Relaxed point defects in CuCdGaS3 (Cm)

Each is one defect in a periodic cell, named by the atoms that it adds and removes. Nearby atoms may have rearranged, and its site needn't be the most stable one. Unless it was free, the lattice is the bulk crystal's, which may come from another functional.

Ag in place of one Cd atom (AgCd7Cu8Ga8S24, charge -1), relaxed in r2SCAN:
48
Lattice="2.3678 7.6942 -5.0173 2.3678 -7.6942 -5.0173 -10.4908 0 -4.9899" pbc="T T T"
S -2.947 -1.886 -11.962
S -2.948 1.875 -11.965
Ga -5.18 -1.936 -11.857
Ga -5.181 1.927 -11.857
S -5.894 -3.868 -10.674
S -5.898 -0.004 -10.67
S -5.893 3.86 -10.676
Cu -1.708 -1.929 -10.037
Cu -1.712 1.928 -10.041
S -8.56 -5.776 -8.86
S -2.143 -3.853 -8.887
S -8.558 -1.936 -8.886
S -2.132 -0.001 -8.885
S -8.558 1.93 -8.882
S -2.145 3.849 -8.888
S -8.559 5.77 -8.859
Cd 1.827 -1.927 -8.469
Cd 1.826 1.923 -8.469
Cd -4.63 -3.925 -8.429
Cd -4.613 -0.005 -8.449
Cd -4.63 3.917 -8.431
S 1.111 -3.854 -6.976
S -5.315 -1.94 -6.973
S 1.112 -0.002 -6.972
S -5.316 1.931 -6.976
S 1.111 3.848 -6.975
Ga -1.164 -3.858 -6.871
Ga -1.16 -0.003 -6.868
Ga -1.164 3.853 -6.873
Ga -7.591 -1.896 -6.847
Ga -7.592 1.887 -6.842
S -1.838 -5.773 -5.667
S -1.827 -1.929 -5.667
S -8.275 -0.006 -5.678
S -1.829 1.925 -5.668
S -1.838 5.766 -5.666
Cu 2.379 -3.865 -5.04
Cu -4.056 -1.918 -5.02
Cu -10.475 -0.001 -4.995
Cu 2.373 -0.002 -5.031
Cu -4.063 1.914 -5.022
Cu 2.377 3.858 -5.038
S -4.501 -0.002 -3.888
Ag -6.972 -0.011 -3.518
Cd -0.538 -1.91 -3.438
Cd -0.538 1.905 -3.441
Ga -3.545 -0.004 -1.891
S -1.259 -0.002 -1.939

Ag in place of one Cd atom (AgCd7Cu8Ga8S24, charge +1), relaxed in r2SCAN:
48
Lattice="2.3678 7.6942 -5.0173 2.3678 -7.6942 -5.0173 -10.4908 0 -4.9899" pbc="T T T"
S -2.94 -1.887 -11.956
S -2.937 1.875 -11.952
Ga -5.189 -1.936 -11.839
Ga -5.188 1.919 -11.841
S -5.884 -3.869 -10.665
S -5.886 -0.007 -10.661
S -5.885 3.854 -10.668
Cu -8.107 -3.852 -10
Cu -1.752 -1.93 -10.032
Cu -8.116 -0.001 -10.009
Cu -1.749 1.937 -10.03
Cu -8.105 3.847 -9.996
S -8.549 -5.777 -8.855
S -2.13 -3.852 -8.862
S -8.566 -1.926 -8.864
S -2.108 0.001 -8.852
S -8.568 1.921 -8.862
S -2.13 3.856 -8.861
S -8.555 5.769 -8.851
Cd 1.821 -1.927 -8.461
Cd 1.829 1.924 -8.458
Cd -4.623 -3.918 -8.432
Cd -4.598 -0.007 -8.438
Cd -4.625 3.904 -8.433
S 1.121 -3.842 -6.952
S -5.307 -1.947 -6.971
S 1.129 -0.001 -6.962
S -5.306 1.934 -6.97
S 1.128 3.841 -6.953
Ga -1.144 -3.846 -6.83
Ga -7.585 -1.897 -6.828
Ga -1.134 0.004 -6.822
Ga -7.584 1.884 -6.826
Ga -1.137 3.852 -6.833
S -1.834 -5.77 -5.659
S -1.835 5.774 -5.664
S -1.823 -1.92 -5.647
S -8.232 -0.007 -5.641
S -1.82 1.929 -5.65
Cu -4.094 -1.911 -5.019
Cu -10.438 -0.007 -4.977
Cu -4.091 1.918 -5.016
S -4.502 0.004 -3.869
Cd -0.549 -1.911 -3.41
Ag -6.935 -0.002 -3.423
Cd -0.551 1.912 -3.411
Ga -3.521 0.003 -1.861
S -1.247 0.001 -1.912

Ag in place of one Cd atom (AgCd7Cu8Ga8S24, atomic moments summing to 0.9 μB), relaxed in r2SCAN:
48
Lattice="2.3678 7.6942 -5.0173 2.3678 -7.6942 -5.0173 -10.4908 0 -4.9899" pbc="T T T"
S -2.948 -1.891 -11.967
S -2.948 1.879 -11.972
Ga -5.191 -1.931 -11.858
Ga -5.193 1.922 -11.858
S -5.895 -3.865 -10.681
S -5.901 -0.005 -10.672
S -5.892 3.857 -10.682
Cu -8.11 -3.859 -10.024
Cu -1.736 -1.927 -10.041
Cu -1.743 1.932 -10.046
Cu -8.109 3.857 -10.021
S -8.559 -5.774 -8.865
S -2.144 -3.853 -8.884
S -8.565 -1.932 -8.887
S -2.125 0.001 -8.871
S -8.561 1.93 -8.88
S -2.148 3.856 -8.887
S -8.558 5.772 -8.864
Cd 1.827 -1.924 -8.474
Cd -4.617 -0.005 -8.453
Cd 1.827 1.928 -8.47
Cd -4.636 -3.921 -8.444
Cd -4.64 3.911 -8.444
S 1.114 -3.844 -6.973
S -5.32 -1.947 -6.985
S 1.123 0 -6.975
S -5.32 1.935 -6.984
S 1.115 3.849 -6.972
Ga -1.153 -3.851 -6.863
Ga -1.14 0.002 -6.851
Ga -1.152 3.852 -6.868
Ga -7.599 -1.896 -6.848
Ga -7.599 1.884 -6.839
S -1.839 -5.768 -5.672
S -1.826 -1.923 -5.667
S -8.261 -0.009 -5.664
S -1.827 1.928 -5.668
S -1.84 5.769 -5.677
Cu -4.081 -1.909 -5.032
Cu -10.465 0.002 -4.992
Cu 2.369 0.001 -5.028
Cu -4.081 1.912 -5.028
S -4.51 0.002 -3.882
Ag -6.966 -0.013 -3.478
Cd -0.54 -1.907 -3.431
Cd -0.539 1.913 -3.432
Ga -3.532 0.003 -1.881
S -1.256 0.004 -1.935

Mg in place of one Ga atom (Cd16Cu16Ga15MgS48, charge -1), relaxed in r2SCAN:
96
Lattice="4.7356 7.6942 -10.0347 -4.7356 7.6942 10.0347 10.4908 7.6942 4.9899" pbc="T T T"
S 7.533 9.607 -6.977
Ga 5.275 9.615 -6.884
S 4.592 7.694 -5.691
S 4.593 11.539 -5.698
S 11.023 13.498 -5.692
Cu 2.367 7.696 -5.011
Cu 8.777 9.643 -5.026
Cu 2.373 11.543 -5.012
S 1.942 5.767 -3.874
S 1.942 9.624 -3.872
S 8.331 11.559 -3.874
Cd 5.885 7.696 -3.453
Cd 5.857 11.536 -3.455
Cd 12.298 13.465 -3.457
S 5.181 5.776 -1.958
S 5.183 9.615 -1.958
S 11.598 11.552 -1.957
S 5.154 13.455 -1.979
S 11.594 15.389 -1.964
Ga 2.912 5.771 -1.854
Ga 2.914 9.617 -1.853
Ga 9.33 11.555 -1.863
Ga 2.893 13.468 -1.865
Ga 9.322 15.388 -1.849
S 2.232 3.845 -0.662
S 8.664 9.611 -0.693
S 2.231 11.543 -0.662
S 8.655 13.462 -0.664
S 2.209 15.388 -0.682
S 8.655 17.316 -0.664
S 2.276 7.694 -0.649
Cu 0.046 7.696 0.001
Cu 6.44 9.62 -0.014
Cu 6.421 13.462 -0.036
S 5.943 15.389 1.038
S -0.451 1.924 1.134
S -0.432 5.78 1.138
S 6.003 7.696 1.124
S -0.432 9.611 1.137
S 5.998 11.535 1.128
S -0.45 13.465 1.135
Cd 3.545 15.389 1.546
Cd 3.53 3.83 1.575
Cd 3.534 7.696 1.59
Cd 9.933 9.628 1.553
Cd 3.531 11.56 1.575
Cd 9.944 13.498 1.588
Cd 9.944 17.28 1.587
S 9.235 7.695 3.035
S 9.229 11.533 3.041
S 9.23 19.245 3.041
S 2.813 5.765 3.06
Ga 6.97 7.694 3.15
S 2.812 9.626 3.06
S 2.797 13.476 3.057
S 9.319 15.389 3.058
Ga 0.544 5.768 3.152
Ga 0.543 9.619 3.153
Ga 6.953 11.526 3.174
Ga 0.54 13.466 3.152
Mg 6.931 15.389 3.186
Ga 6.954 19.254 3.175
S -0.13 7.694 4.347
S 6.287 9.586 4.341
S -0.144 11.543 4.337
S 6.267 13.338 4.391
S 6.267 17.44 4.391
Cu 4.061 5.775 5.009
Cu 10.482 7.694 4.985
Cu 4.061 9.616 5.009
Cu -2.364 11.542 5.021
Cu 10.488 11.547 4.985
Cu 4.043 13.443 5.01
Cu 10.487 19.232 4.985
S -2.817 5.774 6.145
S -2.817 9.616 6.146
S 3.625 15.389 6.126
S 3.615 7.695 6.156
S 3.596 11.526 6.161
Cd 1.138 7.695 6.599
Cd 7.561 9.619 6.576
Cd 1.122 11.548 6.58
Cd 7.571 13.439 6.559
Cd 7.571 17.338 6.558
S 6.882 15.389 8.042
S 0.42 9.63 8.057
S 6.864 11.531 8.079
Ga 4.616 15.387 8.145
Ga -1.84 9.614 8.17
Ga 4.596 11.527 8.173
S 3.928 13.471 9.343
Cu 1.684 9.625 10.004
Cu 1.703 13.467 10.021
Cu 8.126 15.39 9.994
S 1.263 11.552 11.164
Cd 5.197 13.457 11.587

Mg in place of one Ga atom (Cd16Cu16Ga15MgS48, atomic moments summing to 0.9 μB), relaxed in r2SCAN:
96
Lattice="4.7356 7.6942 -10.0347 -4.7356 7.6942 10.0347 10.4908 7.6942 4.9899" pbc="T T T"
S 7.537 9.609 -6.973
Ga 5.276 9.616 -6.883
S 4.598 7.694 -5.692
S 4.598 11.541 -5.697
S 11.027 13.498 -5.694
Cu 2.376 7.697 -5.007
Cu 8.777 9.649 -5.02
Cu 2.378 11.546 -5.009
S 1.95 5.766 -3.875
S 1.95 9.625 -3.874
S 8.336 11.564 -3.875
Cd 5.887 7.696 -3.455
Cd 5.861 11.531 -3.459
Cd 12.301 13.466 -3.456
S 5.188 5.774 -1.959
S 5.189 9.615 -1.957
S 11.604 11.552 -1.953
S 5.158 13.459 -1.986
S 11.604 15.39 -1.963
Ga 2.92 5.768 -1.854
Ga 2.921 9.617 -1.853
Ga 9.338 11.546 -1.864
Ga 2.894 13.469 -1.859
Ga 9.337 15.387 -1.854
S 2.237 3.845 -0.661
S 2.284 7.694 -0.654
S 8.669 9.611 -0.691
S 2.237 11.542 -0.661
S 8.669 13.462 -0.667
S 2.212 15.388 -0.678
S 8.669 17.315 -0.667
Cu 0.001 3.856 -0.002
Cu 0.045 7.695 -0.009
Cu 6.442 9.629 -0.01
Cu 0 11.535 -0.002
Cu 6.42 13.473 -0.034
S -0.447 1.928 1.134
S -0.428 5.782 1.14
S 6.007 7.696 1.124
S -0.428 9.607 1.139
S 6 11.552 1.135
S -0.446 13.461 1.136
S 5.937 15.392 1.051
Cd 3.523 3.834 1.577
Cd 3.536 7.695 1.588
Cd 9.936 9.625 1.555
Cd 3.523 11.556 1.577
Cd 9.956 13.494 1.588
Cd 3.523 15.389 1.553
Cd 9.957 17.287 1.588
S 9.24 7.696 3.04
S 9.236 11.536 3.043
S 9.236 19.244 3.042
S 2.819 5.766 3.063
Ga 6.978 7.693 3.15
S 2.818 9.624 3.063
S 2.802 13.474 3.063
S 9.322 15.39 3.051
Ga 0.551 5.768 3.155
Ga 0.551 9.615 3.155
Ga 6.964 11.529 3.185
Ga 0.541 13.464 3.153
Mg 6.938 15.391 3.208
Ga 6.965 19.254 3.187
S -0.125 7.692 4.348
S 6.292 9.587 4.337
S -0.138 11.539 4.336
S 6.268 13.338 4.402
S 6.268 17.443 4.402
Cu 4.067 5.777 5.011
Cu -2.363 7.696 5.008
Cu 10.485 7.695 4.99
Cu 4.067 9.615 5.011
Cu -2.358 11.54 5.025
Cu 4.043 13.44 5.018
S -2.812 5.776 6.148
S -2.812 9.616 6.149
S 3.631 15.391 6.127
S 3.624 7.696 6.154
S 3.602 11.522 6.16
Cd 1.148 7.695 6.587
Cd 7.564 9.619 6.576
Cd 1.127 11.553 6.574
Cd 7.576 13.441 6.568
Cd 7.576 17.339 6.568
S 0.424 9.626 8.049
S 6.883 15.389 8.047
S 6.869 11.531 8.082
Ga 4.618 15.386 8.149
Ga -1.84 9.613 8.176
Ga 4.604 11.534 8.172
S 3.933 13.469 9.345
Cu 1.684 9.616 10.002
Cu 1.704 13.458 10.023
S 1.264 11.536 11.172
Cd 5.2 13.462 11.59

Li in place of one Cd atom (Cd15Cu16Ga16LiS48, charge -1), relaxed in r2SCAN:
96
Lattice="4.7356 7.6942 -10.0347 -4.7356 7.6942 10.0347 10.4908 7.6942 4.9899" pbc="T T T"
S 7.558 9.497 -7.034
Ga 5.329 9.605 -6.891
S 4.589 7.696 -5.698
S 4.606 11.538 -5.703
S 11.031 13.469 -5.702
S 1.922 5.77 -3.882
S 1.921 9.62 -3.881
S 8.354 11.53 -3.909
Cd 5.879 7.695 -3.473
Cd 5.874 11.547 -3.462
Cd 12.324 13.465 -3.459
S 5.174 5.776 -1.97
S 5.173 9.614 -1.97
S 11.6 11.54 -1.977
S 5.174 13.462 -1.971
S 11.593 15.389 -1.976
Ga 2.904 5.756 -1.858
Ga 2.904 9.635 -1.857
Ga 9.329 11.547 -1.884
Ga 9.325 15.389 -1.881
Ga 2.898 13.513 -1.837
S 2.239 3.84 -0.667
S 2.231 7.695 -0.679
S 8.663 9.619 -0.684
S 2.239 11.552 -0.666
S 8.645 13.468 -0.691
S 8.644 17.311 -0.691
S 2.283 15.39 -0.616
Cu 0.009 3.841 -0.011
Cu 6.431 9.623 -0.023
Cu 0.009 11.55 -0.01
Cu 6.409 13.5 -0.001
Cu 12.859 15.39 -0.035
Cu 6.406 17.277 0
S -0.437 1.919 1.135
S -0.439 5.769 1.129
S 5.992 7.695 1.117
S -0.438 9.62 1.129
S 5.986 11.543 1.116
S -0.436 13.473 1.134
S 5.877 15.389 1.137
Cd 9.93 13.475 1.549
Cd 9.929 17.305 1.55
Cd 3.504 3.748 1.599
Cd 3.511 7.694 1.564
Cd 9.956 9.617 1.554
Cd 3.504 11.641 1.599
Li 3.497 15.387 1.56
S 2.814 5.751 3.029
S 9.243 7.696 3.044
S 2.814 9.637 3.029
S 9.234 11.542 3.035
S 2.822 13.587 3.002
S 9.215 15.39 3.037
S 9.235 19.238 3.036
Ga 0.548 5.765 3.149
Ga 6.974 7.696 3.139
Ga 0.548 9.625 3.149
Ga 6.962 11.547 3.135
Ga 0.593 13.48 3.144
Ga 6.926 15.39 3.079
Ga 6.962 19.231 3.135
S -0.127 7.695 4.337
S 6.296 9.616 4.334
S -0.129 11.546 4.332
S 6.292 13.462 4.327
S 6.292 17.318 4.327
Cu 4.04 13.475 4.95
Cu 4.039 17.306 4.95
Cu -2.356 3.848 5.008
Cu 4.06 5.764 4.983
Cu -2.358 7.695 5.009
Cu 4.06 9.627 4.984
Cu -2.356 11.543 5.007
Cu 10.487 15.389 4.972
S 3.621 7.695 6.124
S 3.619 11.555 6.126
S 3.625 15.39 6.134
S -2.798 5.77 6.153
S -2.797 9.62 6.153
Cd 1.143 7.695 6.589
Cd 7.587 9.621 6.576
Cd 1.139 11.538 6.573
Cd 7.57 13.466 6.555
Cd 7.57 17.313 6.554
S 0.438 9.622 8.063
S 6.864 11.546 8.059
S 6.871 15.39 8.054
Ga -1.838 9.573 8.197
Ga 4.594 11.537 8.151
Ga 4.601 15.389 8.151
S 3.928 13.465 9.35
Cu -4.686 7.698 10.019
Cu 1.696 13.463 10.012
S 1.251 11.541 11.15
Cd 5.22 13.469 11.589

Li in place of one Cd atom (Cd15Cu16Ga16LiS48, atomic moments summing to 0.9 μB), relaxed in r2SCAN:
96
Lattice="4.7356 7.6942 -10.0347 -4.7356 7.6942 10.0347 10.4908 7.6942 4.9899" pbc="T T T"
S 7.554 9.493 -7.035
Ga 5.325 9.601 -6.886
S 4.583 7.694 -5.696
S 4.603 11.536 -5.705
S 11.028 13.466 -5.706
Cu 8.763 9.609 -5.087
S 1.92 5.767 -3.883
S 1.92 9.621 -3.882
S 8.351 11.524 -3.907
Cd 5.867 7.695 -3.47
Cd 5.866 11.541 -3.465
Cd 12.316 13.465 -3.462
S 5.17 5.773 -1.969
S 5.17 9.615 -1.968
S 11.599 11.539 -1.977
S 5.172 13.464 -1.977
S 11.593 15.388 -1.978
Ga 2.901 5.756 -1.858
Ga 2.901 9.634 -1.857
Ga 9.331 11.539 -1.883
Ga 9.328 15.388 -1.885
Ga 2.894 13.511 -1.836
S 2.235 3.838 -0.668
S 2.228 7.694 -0.682
S 8.659 9.617 -0.683
S 2.236 11.552 -0.668
S 8.647 13.464 -0.696
S 8.647 17.311 -0.696
S 2.278 15.389 -0.617
Cu 6.425 9.628 -0.019
Cu 0.003 11.55 -0.009
Cu 6.403 13.507 -0.003
Cu 12.854 15.389 -0.033
Cu 6.401 17.268 -0.004
S -0.441 1.916 1.137
S -0.441 5.768 1.129
S 5.988 7.694 1.117
S -0.44 9.62 1.129
S 5.981 11.554 1.12
S -0.44 13.472 1.137
S 5.873 15.387 1.144
Cd 9.93 13.473 1.548
Cd 9.93 17.305 1.549
Cd 3.49 3.75 1.597
Cd 3.504 7.694 1.561
Cd 9.952 9.614 1.553
Cd 3.491 11.638 1.596
Li 3.485 15.387 1.555
S 2.813 5.749 3.029
S 9.24 7.695 3.044
S 2.814 9.638 3.029
S 9.232 11.54 3.033
S 2.818 13.588 3.001
S 9.213 15.388 3.035
S 9.232 19.237 3.034
Ga 0.548 5.762 3.15
Ga 6.972 7.694 3.138
Ga 0.549 9.625 3.149
Ga 6.964 11.548 3.141
Ga 0.588 13.482 3.15
Ga 6.93 15.39 3.09
Ga 6.964 19.229 3.14
S -0.13 7.694 4.332
S 6.292 9.617 4.329
S -0.133 11.546 4.33
S 6.288 13.463 4.329
S 6.289 17.315 4.329
Cu 4.027 13.474 4.949
Cu -2.36 3.849 5.009
Cu 4.058 5.76 4.986
Cu -2.364 7.693 5.007
Cu 4.058 9.628 4.987
Cu -2.36 11.539 5.009
Cu 10.494 11.532 4.98
Cu 10.483 15.388 4.972
S 3.62 7.694 6.122
S 3.615 11.558 6.128
S 3.618 15.388 6.139
S -2.8 5.772 6.153
S -2.799 9.615 6.152
Cd 1.14 7.693 6.578
Cd 7.58 9.618 6.573
Cd 1.13 11.542 6.569
Cd 7.569 13.464 6.557
Cd 7.569 17.314 6.557
S 0.436 9.618 8.056
S 6.863 11.544 8.058
S 6.867 15.389 8.052
Ga -1.842 9.574 8.198
Ga 4.596 11.543 8.152
Ga 4.599 15.389 8.158
S 3.924 13.465 9.351
Cu -4.691 7.695 10.022
Cu 1.689 13.455 10.015
S 1.245 11.528 11.154
Cd 5.216 13.469 11.588

Hg in place of one Ga atom (Cd8Cu8Ga7HgS24, charge -1), loosely relaxed in r2SCAN:
48
Lattice="2.3678 7.6942 -5.0173 2.3678 -7.6942 -5.0173 -10.4908 0 -4.9899" pbc="T T T"
Ga -5.23 -1.93 -11.855
S -2.972 -1.919 -11.932
Ga -5.23 1.922 -11.855
S -2.971 1.913 -11.933
S -5.89 -3.88 -10.686
S -5.899 -0.004 -10.658
S -5.891 3.87 -10.686
Cu -8.107 -3.885 -10.033
Cu -1.741 -1.977 -9.984
Cu -1.746 1.976 -9.986
Cu -8.109 3.879 -10.031
S -8.556 -5.784 -8.856
S -2.149 -3.901 -8.852
S -8.534 -1.948 -8.915
S -2.117 -0.002 -8.9
S -8.534 1.941 -8.915
S -2.151 3.898 -8.852
S -8.556 5.779 -8.856
Cd -4.611 -3.917 -8.465
Cd -4.582 -0.003 -8.451
Cd -4.614 3.911 -8.465
Cd 1.819 -1.967 -8.446
Cd 1.819 1.962 -8.442
S -5.318 -1.963 -7.033
S 1.121 -0.003 -6.986
S -5.317 1.957 -7.033
S 1.095 -3.874 -6.949
Ga -7.579 -1.921 -6.888
Ga -1.149 -0.002 -6.871
Ga -7.578 1.91 -6.888
S 1.094 3.869 -6.948
Ga -1.184 -3.834 -6.812
Ga -1.185 3.833 -6.812
S -1.831 -1.886 -5.664
S -8.201 -0.005 -5.674
S -1.831 1.882 -5.665
S -1.899 -5.581 -5.536
S -1.897 5.581 -5.54
Cu -4.066 -1.944 -5.103
Cu -4.068 1.939 -5.101
Cu 2.361 -0.004 -5.044
Cu -10.393 -0.001 -4.948
S -4.639 -0.004 -4.108
Cd -0.522 1.918 -3.451
Cd -0.523 -1.923 -3.449
Cd -6.988 -0.004 -3.399
Hg -3.506 0.007 -1.902
S -0.99 -0.002 -1.947

Hg in place of one Ga atom (Cd8Cu8Ga7HgS24, charge +1), loosely relaxed in r2SCAN:
48
Lattice="2.3678 7.6942 -5.0173 2.3678 -7.6942 -5.0173 -10.4908 0 -4.9899" pbc="T T T"
Cu -5.722 0.004 -14.996
S -2.982 -1.925 -11.933
S -2.981 1.921 -11.929
Ga -5.243 -1.923 -11.823
Ga -5.242 1.925 -11.82
S -5.92 -3.87 -10.681
S -5.921 0 -10.653
S -5.918 3.873 -10.679
Cu -1.75 -1.973 -9.983
Cu -1.737 1.98 -9.983
S -8.535 -1.944 -8.895
S -2.155 0.004 -8.893
S -8.535 1.945 -8.897
S -8.565 -5.784 -8.834
S -2.179 -3.896 -8.846
S -2.173 3.905 -8.85
S -8.568 5.787 -8.836
Cd -4.652 -3.904 -8.461
Cd -4.645 3.899 -8.462
Cd 1.799 -1.954 -8.446
Cd -4.623 -0.004 -8.447
Cd 1.802 1.959 -8.445
S 1.094 -3.87 -6.956
S -5.329 -1.955 -7.018
S 1.111 0.002 -6.981
S -5.329 1.953 -7.019
S 1.093 3.875 -6.954
Ga -7.589 -1.918 -6.86
Ga -1.156 0.003 -6.874
Ga -7.59 1.921 -6.86
Ga -1.181 -3.836 -6.809
Ga -1.181 3.839 -6.809
S -1.842 -1.886 -5.677
S -8.229 0.002 -5.668
S -1.843 1.891 -5.674
S -1.905 -5.591 -5.552
S -1.914 5.591 -5.552
Cu -4.081 -1.935 -5.078
Cu -4.083 1.948 -5.079
Cu 2.326 -3.884 -5.035
Cu 2.319 0.001 -5.036
Cu 2.327 3.887 -5.035
S -4.672 0.007 -4.103
Cd -0.525 -1.931 -3.467
Cd -0.523 1.935 -3.466
Cd -7.033 -0.002 -3.385
S -0.994 0.002 -1.97
Hg -3.509 -0.006 -1.901

Hg in place of one Ga atom (Cd8Cu8Ga7HgS24, atomic moments summing to 0.9 μB), loosely relaxed in r2SCAN:
48
Lattice="2.3678 7.6942 -5.0173 2.3678 -7.6942 -5.0173 -10.4908 0 -4.9899" pbc="T T T"
Ga -5.231 -1.935 -11.858
S -2.968 -1.928 -11.945
Ga -5.232 1.918 -11.858
S -2.968 1.913 -11.947
S -5.901 -3.88 -10.695
S -5.905 -0.009 -10.677
S -5.901 3.863 -10.694
Cu -1.733 -1.977 -9.992
Cu -1.736 1.973 -9.996
S -8.557 -5.79 -8.862
S -2.155 -3.902 -8.853
S -8.525 -1.951 -8.916
S -2.129 -0.003 -8.899
S -8.525 1.94 -8.917
S -2.156 3.897 -8.855
S -8.557 5.78 -8.862
Cd -4.628 -3.914 -8.479
Cd 1.818 -1.959 -8.456
Cd -4.6 -0.009 -8.471
Cd 1.819 1.956 -8.454
Cd -4.629 3.898 -8.478
S 1.103 -3.871 -6.964
S -5.315 -1.962 -7.039
S 1.126 -0.002 -6.991
S -5.316 1.945 -7.04
S 1.1 3.869 -6.965
Ga -7.58 -1.927 -6.884
Ga -1.139 -0.003 -6.878
Ga -7.581 1.91 -6.885
Ga -1.169 -3.839 -6.814
Ga -1.171 3.836 -6.814
S -1.828 -1.888 -5.677
S -8.209 -0.009 -5.683
S -1.828 1.883 -5.677
S -1.895 -5.591 -5.556
S -1.894 5.589 -5.558
Cu -4.07 -1.949 -5.098
Cu -4.07 1.942 -5.098
Cu 2.362 3.881 -5.05
Cu 2.365 -3.89 -5.049
Cu -10.416 -0.004 -4.966
Cu 2.353 -0.006 -5.049
S -4.653 -0.004 -4.119
Cd -0.508 -1.927 -3.462
Cd -0.508 1.926 -3.462
Cd -7.014 -0.01 -3.406
S -0.985 -0.002 -1.97
Hg -3.49 0.002 -1.917

P in place of one S atom (Cd8Cu8Ga8PS23, charge -1), relaxed in r2SCAN:
48
Lattice="2.3678 7.6942 -5.0173 2.3678 -7.6942 -5.0173 -10.4908 0 -4.9899" pbc="T T T"
Cu -5.754 0 -15.017
S -2.941 -1.955 -11.997
S -2.941 1.955 -11.996
Ga -5.237 -1.829 -11.826
Ga -5.239 1.826 -11.827
S -5.884 -3.846 -10.683
S -5.883 3.843 -10.683
P -5.972 -0.001 -10.628
Cu -1.703 -1.911 -10.051
Cu -1.702 1.914 -10.051
Cu -8.09 -3.819 -10.031
Cu -8.089 3.819 -10.031
S -8.532 -5.742 -8.887
S -2.142 -3.834 -8.88
S -8.59 -1.922 -8.852
S -2.143 0.002 -8.881
S -8.59 1.922 -8.852
S -2.14 3.836 -8.88
S -8.532 5.742 -8.887
Cd -4.635 -3.81 -8.456
Cd -4.661 0 -8.531
Cd -4.632 3.809 -8.457
Cd 1.869 -1.901 -8.443
Cd 1.869 1.904 -8.442
S 1.098 -3.821 -6.959
S 1.098 3.824 -6.959
Ga -1.172 -3.836 -6.857
S -5.32 -1.906 -6.929
Ga -1.172 0 -6.873
S 1.09 0.001 -6.95
S -5.319 1.907 -6.929
Ga -1.172 3.839 -6.856
Ga -7.588 -1.932 -6.836
Ga -7.587 1.93 -6.837
S -1.829 -5.766 -5.646
S -1.843 -1.923 -5.645
S -8.262 -0.001 -5.646
S -1.841 1.924 -5.646
S -1.83 5.768 -5.645
Cu -4.076 -1.926 -4.995
Cu 2.376 0 -5.033
Cu -4.074 1.929 -4.997
S -4.507 0.002 -3.851
Cd -0.562 -1.936 -3.415
Cd -6.992 0.001 -3.404
Cd -0.561 1.939 -3.414
S -1.268 0.002 -1.937
Ga -3.537 0.001 -1.83

P in place of one S atom (Cd8Cu8Ga8PS23, charge +1), loosely relaxed in r2SCAN:
48
Lattice="2.3678 7.6942 -5.0173 2.3678 -7.6942 -5.0173 -10.4908 0 -4.9899" pbc="T T T"
S -2.989 -1.936 -12.01
Ga -5.259 -1.911 -11.865
S -3.008 1.911 -11.853
Ga -5.251 1.932 -11.84
S -5.898 -3.859 -10.684
S -5.956 -0.005 -10.697
S -5.943 3.87 -10.696
Cu -1.568 -1.445 -10.393
S 0.565 1.918 -10.387
Cu -1.702 1.994 -9.964
S -8.509 -5.77 -8.876
S -8.579 -1.932 -8.891
S -2.17 0.025 -8.874
S -8.575 1.93 -8.889
S -2.159 3.962 -8.877
S -8.569 5.772 -8.874
S -2.248 -4.723 -8.668
Cd 1.83 -1.946 -8.456
Cd -4.65 -0.029 -8.538
Cd -4.64 3.896 -8.534
Cd -4.728 -3.956 -8.438
Cd 1.946 1.94 -8.261
S -5.364 1.934 -7.142
S 1.103 -3.876 -6.971
S -5.336 -1.93 -7.042
S 1.144 3.93 -6.953
Ga -7.621 -1.924 -6.868
S 1.15 -0.05 -6.948
Ga -1.089 -0.023 -6.917
Ga -7.625 1.905 -6.861
Ga -1.1 3.915 -6.9
Ga -1.131 -7.55 -6.774
Ga -1.126 -4.04 -6.722
S -1.801 -1.972 -5.751
S -1.675 1.944 -5.753
S -8.257 -0.009 -5.655
S -1.791 5.821 -5.682
Cu -3.86 1.808 -5.52
Cu -3.973 -2.15 -5.303
Cu 2.376 -3.842 -5.043
Cu -10.463 -0.013 -4.987
Cu 2.349 -0.003 -4.994
Cu 2.359 3.857 -5.01
P -4.581 0.653 -3.751
Cd -0.558 -1.87 -3.467
Cd -6.996 0.043 -3.395
Cd -0.539 1.902 -3.438
S -1.237 0.019 -1.916
